Relaxed structures from a DFT study of SiMe2Cl2 adsorbed on bare anatase TiO2(101)

They can include metastable forms and reference structures, such as a clean host or a free molecule. Learned potentials proposed many of the starting structures, and made any amorphous part.

A slab (C2Cl2H6O96SiTi48), relaxed in r2SCAN+rVV10 with the first 36 atoms held:
155
Lattice="11.3252 0 0 0 10.2475 0 0 0 34" pbc="T T F"
O 3.773 1.525 5
O 7.548 1.525 5
O 11.323 1.525 5
O 1.885 6.649 5
O 5.661 6.649 5
O 9.436 6.649 5
O 1.886 3.627 5.66
O 5.661 3.627 5.66
O 9.436 3.627 5.66
O 3.773 8.751 5.66
O 7.548 8.751 5.66
O 11.323 8.751 5.66
Ti 3.774 3.12 5.878
Ti 7.549 3.12 5.878
Ti 11.324 3.12 5.878
Ti 1.886 8.243 5.878
Ti 5.661 8.243 5.878
Ti 9.436 8.243 5.878
Ti 3.773 0.345 6.408
Ti 7.548 0.345 6.408
Ti 11.323 0.345 6.408
O 3.773 5.083 6.402
O 7.548 5.083 6.402
O 11.323 5.083 6.402
Ti 1.885 5.469 6.408
Ti 5.66 5.469 6.408
Ti 9.435 5.469 6.408
O 1.886 10.207 6.402
O 5.661 10.207 6.402
O 9.436 10.207 6.402
O 3.773 2.171 7.378
O 7.549 2.171 7.378
O 11.324 2.171 7.378
O 1.886 7.295 7.378
O 5.661 7.295 7.378
O 9.436 7.295 7.378
O 7.549 10.166 8.447
O 1.887 5.034 8.465
O 5.659 5.039 8.45
O 9.439 5.041 8.451
O 3.773 10.168 8.451
O 11.323 10.165 8.457
Ti -0.001 1.663 9.319
Ti 3.775 1.673 9.319
Ti 7.549 1.674 9.318
Ti 1.883 6.781 9.31
Ti 5.66 6.796 9.32
Ti 9.436 6.796 9.319
O 1.886 2.072 9.372
O 5.661 2.074 9.368
O 9.438 2.071 9.37
O 0.001 7.191 9.375
O 3.769 7.191 9.374
O 7.548 7.194 9.368
O 7.55 3.566 9.949
O 1.884 8.688 9.936
O 5.659 8.69 9.937
O 9.438 8.69 9.94
O 0.002 3.564 9.95
O 3.772 3.564 9.955
Ti 1.884 3.933 10.025
Ti 5.662 3.954 9.993
Ti 9.44 3.95 9.992
Ti 0.002 9.07 10.008
Ti 3.767 9.073 9.989
Ti 7.548 9.075 9.986
O 3.765 0.619 10.845
O 7.547 0.612 10.836
O 5.661 5.737 10.839
O 9.436 5.738 10.842
O 0.012 0.614 10.85
O 1.876 5.728 10.853
O 3.763 8.668 11.947
O 1.885 3.516 12.014
O 5.652 3.539 11.964
O 9.458 3.536 11.955
O 0.002 8.657 11.97
O 7.552 8.663 11.95
Ti 3.78 0.209 12.802
Ti 7.551 0.203 12.802
Ti 11.324 0.192 12.812
O 9.442 0.59 12.85
Ti 1.878 5.308 12.777
Ti 5.657 5.325 12.811
Ti 9.432 5.327 12.805
O 3.764 5.708 12.847
O 1.889 0.596 12.897
O 5.66 0.594 12.854
O 0 5.699 12.877
O 7.545 5.707 12.857
O 7.551 2.087 13.401
O 1.881 7.2 13.437
O 5.659 7.208 13.404
O 9.434 7.2 13.434
O 0.004 2.069 13.496
O 3.777 2.069 13.491
Ti 5.666 2.486 13.492
Ti 9.437 2.479 13.48
Ti 0.001 7.592 13.52
Ti 3.763 7.594 13.463
Ti 7.544 7.607 13.477
Ti 1.887 2.438 13.604
O 9.414 4.24 14.337
O 3.776 9.357 14.329
O 7.548 9.365 14.334
O 11.322 9.363 14.346
O 1.897 4.26 14.38
O 5.633 4.252 14.354
O 5.744 2.018 15.428
O 9.385 2.005 15.418
O 3.807 7.128 15.397
O 7.529 7.122 15.423
O 11.311 7.133 15.462
O 1.903 2.062 15.594
Ti 1.859 3.88 16.272
O 11.306 4.276 16.32
Ti 3.815 8.983 16.335
O 9.426 9.345 16.349
Ti 5.649 3.83 16.402
Ti 9.431 3.857 16.366
O 3.756 4.196 16.443
O 7.537 4.226 16.385
Ti 7.559 8.94 16.389
Ti 11.288 8.956 16.374
O 5.681 9.335 16.362
O 1.88 9.42 16.368
Ti 5.69 1.059 16.92
Ti 9.418 1.071 16.923
Ti 3.773 6.203 16.911
Ti 7.536 6.173 16.926
O 3.824 0.595 17
Ti 11.319 6.19 17.02
O 11.281 0.563 17.128
O 1.901 5.722 17.054
O 9.413 5.689 17.131
O 7.56 0.529 17.185
Ti 1.878 0.904 17.161
O 5.652 5.671 17.16
O 5.655 2.65 17.809
O 9.462 2.681 17.783
O 3.773 7.811 17.756
O 7.555 7.778 17.799
O 11.306 7.838 17.811
O 1.609 2.826 17.969
Cl 2.136 0.206 19.346
Si 1.218 3.215 19.529
Cl 0.222 5.13 19.476
H 10.916 1.37 19.737
H 3.374 4.311 19.936
C 11.26 2.18 20.376
C 2.764 3.576 20.468
H 3.353 2.664 20.579
H 10.405 2.791 20.662
H 0.372 1.726 21.267
H 2.538 3.976 21.457

A slab (C2Cl2H6O96SiTi48), relaxed in r2SCAN+rVV10 with the first 36 atoms held:
155
Lattice="11.3252 0 0 0 10.2475 0 0 0 34" pbc="T T F"
O 3.773 1.525 5
O 7.548 1.525 5
O 11.323 1.525 5
O 1.885 6.649 5
O 5.661 6.649 5
O 9.436 6.649 5
O 1.886 3.627 5.66
O 5.661 3.627 5.66
O 9.436 3.627 5.66
O 3.773 8.751 5.66
O 7.548 8.751 5.66
O 11.323 8.751 5.66
Ti 3.774 3.12 5.878
Ti 7.549 3.12 5.878
Ti 11.324 3.12 5.878
Ti 1.886 8.243 5.878
Ti 5.661 8.243 5.878
Ti 9.436 8.243 5.878
Ti 3.773 0.345 6.408
Ti 7.548 0.345 6.408
Ti 11.323 0.345 6.408
O 3.773 5.083 6.402
O 7.548 5.083 6.402
O 11.323 5.083 6.402
Ti 1.885 5.469 6.408
Ti 5.66 5.469 6.408
Ti 9.435 5.469 6.408
O 1.886 10.207 6.402
O 5.661 10.207 6.402
O 9.436 10.207 6.402
O 3.773 2.171 7.378
O 7.549 2.171 7.378
O 11.324 2.171 7.378
O 1.886 7.295 7.378
O 5.661 7.295 7.378
O 9.436 7.295 7.378
O 5.658 5.04 8.45
O 7.549 10.166 8.448
O 1.886 5.035 8.463
O 9.438 5.041 8.451
O 3.773 10.167 8.453
O 11.323 10.165 8.457
Ti 3.774 1.671 9.319
Ti 7.549 1.674 9.319
Ti 11.322 1.663 9.319
Ti 1.884 6.782 9.308
Ti 5.66 6.797 9.319
Ti 9.437 6.796 9.319
O 1.885 2.072 9.371
O 5.66 2.073 9.368
O 9.437 2.072 9.37
O 0.001 7.191 9.375
O 3.769 7.192 9.374
O 7.548 7.195 9.368
O 7.549 3.566 9.949
O 1.885 8.688 9.938
O 5.659 8.69 9.94
O 9.438 8.69 9.941
O 0 3.564 9.95
O 3.771 3.564 9.953
Ti 1.883 3.931 10.023
Ti 5.66 3.953 9.992
Ti 9.439 3.952 9.993
Ti 0.003 9.071 10.009
Ti 3.768 9.074 9.995
Ti 7.549 9.076 9.987
O 3.762 0.62 10.847
O 7.547 0.614 10.837
O 5.662 5.737 10.839
O 9.436 5.739 10.842
O 0.01 0.616 10.851
O 1.881 5.728 10.851
O 1.883 3.516 12.012
O 5.646 3.539 11.96
O 9.454 3.538 11.958
O 0.003 8.66 11.97
O 3.765 8.669 11.954
O 7.552 8.665 11.952
Ti 3.776 0.209 12.808
Ti 7.549 0.206 12.803
Ti 11.319 0.196 12.812
Ti 1.882 5.314 12.768
Ti 5.66 5.33 12.805
Ti 9.435 5.329 12.807
O 1.885 0.598 12.9
O 5.657 0.597 12.852
O 9.439 0.595 12.851
O 0.002 5.704 12.871
O 3.767 5.71 12.851
O 7.547 5.711 12.855
O 7.548 2.089 13.405
O 1.884 7.202 13.437
O 5.66 7.209 13.41
O 9.435 7.203 13.434
O 0 2.071 13.499
O 3.772 2.071 13.497
Ti 5.663 2.487 13.489
Ti 9.435 2.484 13.487
Ti 0.003 7.593 13.519
Ti 3.765 7.597 13.475
Ti 7.547 7.609 13.479
Ti 1.883 2.44 13.605
O 9.424 4.246 14.34
O 5.649 4.252 14.346
O 3.776 9.363 14.335
O 7.547 9.37 14.337
O 11.315 9.365 14.345
O 1.898 4.267 14.37
O 5.73 2.017 15.428
O 9.376 2.013 15.425
O 3.803 7.135 15.411
O 7.532 7.129 15.424
O 11.316 7.137 15.458
O 1.887 2.075 15.609
Ti 1.874 3.879 16.25
O 11.319 4.258 16.337
Ti 5.658 3.843 16.383
Ti 9.441 3.856 16.374
O 3.769 4.224 16.398
O 7.543 4.233 16.381
Ti 7.55 8.949 16.392
Ti 3.804 8.99 16.351
Ti 11.285 8.967 16.367
O 5.671 9.348 16.362
O 9.422 9.348 16.36
O 1.879 9.442 16.362
Ti 5.68 1.07 16.928
Ti 9.412 1.078 16.931
Ti 3.779 6.204 16.925
Ti 7.544 6.179 16.924
Ti 0.003 6.196 17.016
O 3.816 0.596 17.057
O 11.276 0.587 17.103
O 1.899 5.723 17.068
O 9.42 5.694 17.127
O 7.548 0.536 17.19
Ti 1.867 0.905 17.205
O 5.659 5.678 17.158
O 5.646 2.672 17.804
O 9.452 2.683 17.792
O 3.769 7.821 17.768
O 7.547 7.784 17.8
O 11.315 7.843 17.803
O 1.779 2.874 18.022
H 4.13 4.202 19.205
Cl 1.971 0.09 19.328
Cl 0.11 5.027 19.449
H 3.148 5.696 19.429
Si 1.741 3.643 19.481
C 3.284 4.653 19.73
H 0.405 2.066 20.833
H 3.538 4.68 20.792
C 1.298 2.672 20.982
H 2.109 2.017 21.294
H 1.101 3.397 21.777

A slab (C2Cl2H6O96SiTi48), relaxed in r2SCAN+rVV10 with the first 36 atoms held:
155
Lattice="11.3252 0 0 0 10.2475 0 0 0 34" pbc="T T F"
O 3.773 1.525 5
O 7.548 1.525 5
O 11.323 1.525 5
O 1.885 6.649 5
O 5.661 6.649 5
O 9.436 6.649 5
O 1.886 3.627 5.66
O 5.661 3.627 5.66
O 9.436 3.627 5.66
O 3.773 8.751 5.66
O 7.548 8.751 5.66
O 11.323 8.751 5.66
Ti 3.774 3.12 5.878
Ti 7.549 3.12 5.878
Ti 11.324 3.12 5.878
Ti 1.886 8.243 5.878
Ti 5.661 8.243 5.878
Ti 9.436 8.243 5.878
Ti 3.773 0.345 6.408
Ti 7.548 0.345 6.408
Ti 11.323 0.345 6.408
O 3.773 5.083 6.402
O 7.548 5.083 6.402
O 11.323 5.083 6.402
Ti 1.885 5.469 6.408
Ti 5.66 5.469 6.408
Ti 9.435 5.469 6.408
O 1.886 10.207 6.402
O 5.661 10.207 6.402
O 9.436 10.207 6.402
O 3.773 2.171 7.378
O 7.549 2.171 7.378
O 11.324 2.171 7.378
O 1.886 7.295 7.378
O 5.661 7.295 7.378
O 9.436 7.295 7.378
O 7.548 10.166 8.447
O 1.884 5.034 8.465
O 5.658 5.041 8.45
O 9.438 5.039 8.45
O -0.001 10.168 8.451
O 3.774 10.165 8.457
Ti 3.773 1.662 9.319
Ti 7.548 1.673 9.318
Ti 11.322 1.673 9.319
Ti 1.889 6.781 9.31
Ti 5.661 6.795 9.319
Ti 9.437 6.795 9.32
O 1.886 2.072 9.372
O 5.659 2.071 9.37
O 9.436 2.074 9.369
O 0.003 7.19 9.374
O 3.771 7.19 9.375
O 7.549 7.194 9.368
O 7.547 3.566 9.949
O 1.888 8.687 9.936
O 5.659 8.689 9.94
O 9.439 8.69 9.937
O 0 3.564 9.955
O 3.771 3.564 9.95
Ti 1.888 3.933 10.025
Ti 5.657 3.95 9.992
Ti 9.435 3.954 9.993
Ti 0.005 9.073 9.989
Ti 3.77 9.07 10.008
Ti 7.549 9.074 9.986
O 0.007 0.619 10.845
O 7.55 0.612 10.836
O 5.662 5.737 10.842
O 9.437 5.736 10.839
O 3.76 0.614 10.85
O 1.896 5.727 10.853
O 0.009 8.667 11.947
O 1.887 3.516 12.014
O 5.639 3.535 11.955
O 9.445 3.538 11.963
O 3.771 8.657 11.97
O 7.545 8.662 11.95
Ti 3.774 0.192 12.813
Ti 7.547 0.202 12.802
Ti 11.318 0.208 12.802
Ti 1.894 5.308 12.777
Ti 5.665 5.327 12.805
Ti 9.44 5.325 12.811
O 0.008 5.707 12.847
O 1.884 0.595 12.897
O 5.656 0.59 12.85
O 9.438 0.593 12.854
O 3.773 5.699 12.877
O 7.553 5.706 12.856
O 7.547 2.086 13.401
O 1.891 7.199 13.437
O 5.663 7.2 13.434
O 9.439 7.208 13.404
O 3.769 2.069 13.496
O 11.321 2.068 13.492
Ti 5.661 2.479 13.48
Ti 9.432 2.486 13.492
Ti 0.009 7.593 13.462
Ti 3.771 7.592 13.521
Ti 7.553 7.606 13.477
Ti 1.885 2.438 13.604
O 5.684 4.239 14.337
O 3.776 9.362 14.346
O 7.55 9.365 14.334
O 11.321 9.357 14.329
O 1.875 4.26 14.38
O 9.464 4.251 14.354
O 5.712 2.004 15.418
O 9.353 2.018 15.428
O 7.569 7.121 15.423
O 11.29 7.127 15.397
O 3.786 7.132 15.463
O 1.87 2.062 15.594
Ti 1.913 3.879 16.273
O 3.792 4.275 16.32
Ti 11.283 8.982 16.335
O 5.672 9.344 16.348
Ti 9.448 3.829 16.402
Ti 5.666 3.855 16.365
O 0.017 4.195 16.442
O 7.561 4.225 16.385
Ti 7.539 8.939 16.388
Ti 3.81 8.955 16.375
O 9.417 9.334 16.362
O 1.893 9.419 16.369
Ti 5.679 1.07 16.922
Ti 9.408 1.058 16.919
Ti 7.561 6.172 16.926
Ti 11.324 6.202 16.91
O 11.273 0.594 17
Ti 3.779 6.189 17.02
O 3.817 0.562 17.128
O 1.871 5.721 17.054
O 5.685 5.688 17.131
O 7.538 0.528 17.185
Ti 1.894 0.903 17.16
O 9.446 5.671 17.16
O 9.443 2.649 17.809
O 5.635 2.68 17.782
O 0 7.81 17.756
O 3.792 7.837 17.811
O 7.543 7.777 17.799
O 2.163 2.826 17.969
Cl 1.635 0.209 19.346
Si 2.553 3.215 19.529
Cl 3.555 5.126 19.474
H 4.188 1.377 19.736
H 0.402 4.323 19.94
C 3.83 2.176 20.382
C 1.007 3.582 20.468
H 0.413 2.674 20.576
H 4.678 2.788 20.687
H 3.385 1.707 21.261
H 1.237 3.977 21.459
